Relaxed crystal structures

Ti2AsTe2 (R-3m), relaxed in r2SCAN:
{"group": "R-3m", "cell": {"a": 3.728, "c": 29.826}, "sites": [["Ti", "6c", 0, 0, 0.3808], ["As", "3a", 0, 0, 0], ["Te", "6c", 0, 0, 0.2269]]}

SnAsTe3 (R3m), relaxed in r2SCAN:
{"group": "R3m", "cell": {"a": 4.149, "c": 31.145}, "sites": [["Sn", "3a", 0, 0, 0], ["As", "3a", 0, 0, 0.2088], ["Te", "3a", 0, 0, 0.3879], ["Te", "3a", 0, 0, 0.6006], ["Te", "3a", 0, 0, 0.8255]]}
